Relaxed structures: Fm-3m TiC(100) on F-43m ScAuSn(100)

9 cells of TiC(100) on 4 of ScAuSn(100), with [01-1] along [01-1]; the film is strained by −0.6% and −0.6% in the plane and +0.5% along its normal. The learned potential PET-MAD placed the film on the substrate, for up to three pairs of terminations. DFT then relaxed up to 6 Å on each side of the interface, with the rest of the substrate held and the rest of the film rigid, and the same atoms of each slab alone.

The strained slab of Fm-3m TiC(100) alone (54 C and 54 Ti atoms), relaxed in r2SCAN+rVV10:
108
Lattice="0 9.1215 0 -9.1215 0 0 0 0 24" pbc="T T F"
C -7.494 1.042 6.566
C -4.454 1.042 6.566
C -1.413 1.042 6.566
C -7.494 4.082 6.566
C -4.454 4.082 6.566
C -1.413 4.082 6.566
C -7.494 7.123 6.566
C -4.454 7.123 6.566
C -1.413 7.123 6.566
Ti -9.014 2.563 6.658
Ti -5.974 2.563 6.658
Ti -2.933 2.563 6.658
Ti -9.014 5.603 6.658
Ti -5.974 5.603 6.658
Ti -2.933 5.603 6.658
Ti -9.014 8.644 6.658
Ti -5.974 8.644 6.658
Ti -2.933 8.644 6.658
C -9.014 2.562 8.744
C -5.974 2.562 8.744
C -2.933 2.562 8.744
C -9.014 5.603 8.744
C -5.974 5.603 8.744
C -2.933 5.603 8.744
C -9.014 8.643 8.744
C -5.974 8.643 8.744
C -2.933 8.643 8.744
Ti -7.494 1.042 8.764
Ti -4.454 1.042 8.764
Ti -1.413 1.042 8.764
Ti -7.494 4.083 8.764
Ti -4.454 4.083 8.764
Ti -1.413 4.083 8.764
Ti -7.494 7.123 8.764
Ti -4.454 7.123 8.764
Ti -1.413 7.123 8.764
C -7.494 1.042 10.91
C -4.453 1.042 10.91
C -1.413 1.042 10.91
Ti -9.014 2.562 10.921
Ti -5.974 2.562 10.921
Ti -2.933 2.562 10.921
C -7.494 4.083 10.91
C -4.453 4.083 10.91
C -1.413 4.083 10.91
Ti -9.014 5.603 10.921
Ti -5.974 5.603 10.921
Ti -2.933 5.603 10.921
C -7.494 7.123 10.91
C -4.453 7.123 10.91
C -1.413 7.123 10.91
Ti -9.014 8.643 10.921
Ti -5.974 8.643 10.921
Ti -2.933 8.643 10.921
Ti -7.494 1.043 13.081
Ti -4.453 1.043 13.081
Ti -1.413 1.043 13.081
C -9.014 2.561 13.089
C -5.973 2.561 13.089
C -2.933 2.561 13.089
Ti -7.494 4.084 13.081
Ti -4.453 4.084 13.081
Ti -1.413 4.084 13.081
C -9.014 5.601 13.089
C -5.973 5.601 13.089
C -2.933 5.601 13.089
Ti -7.494 7.124 13.081
Ti -4.453 7.124 13.081
Ti -1.413 7.124 13.081
C -9.014 8.642 13.089
C -5.973 8.642 13.089
C -2.933 8.642 13.089
C -7.495 1.041 15.248
C -4.454 1.041 15.248
C -1.414 1.041 15.248
Ti -9.014 2.563 15.231
Ti -5.974 2.563 15.231
Ti -2.933 2.563 15.231
C -7.495 4.081 15.248
C -4.454 4.081 15.248
C -1.414 4.081 15.248
Ti -9.014 5.604 15.231
Ti -5.974 5.604 15.231
Ti -2.933 5.604 15.231
C -7.495 7.122 15.248
C -4.454 7.122 15.248
C -1.414 7.122 15.248
Ti -9.014 8.644 15.231
Ti -5.974 8.644 15.231
Ti -2.933 8.644 15.231
Ti -7.495 1.042 17.326
Ti -4.454 1.042 17.326
Ti -1.414 1.042 17.326
Ti -7.495 4.082 17.326
Ti -4.454 4.082 17.326
Ti -1.414 4.082 17.326
Ti -7.495 7.123 17.326
Ti -4.454 7.123 17.326
Ti -1.414 7.123 17.326
C -9.014 2.562 17.43
C -5.974 2.562 17.43
C -2.933 2.562 17.43
C -9.014 5.602 17.43
C -5.974 5.602 17.43
C -2.933 5.602 17.43
C -9.014 8.643 17.43
C -5.974 8.643 17.43
C -2.933 8.643 17.43
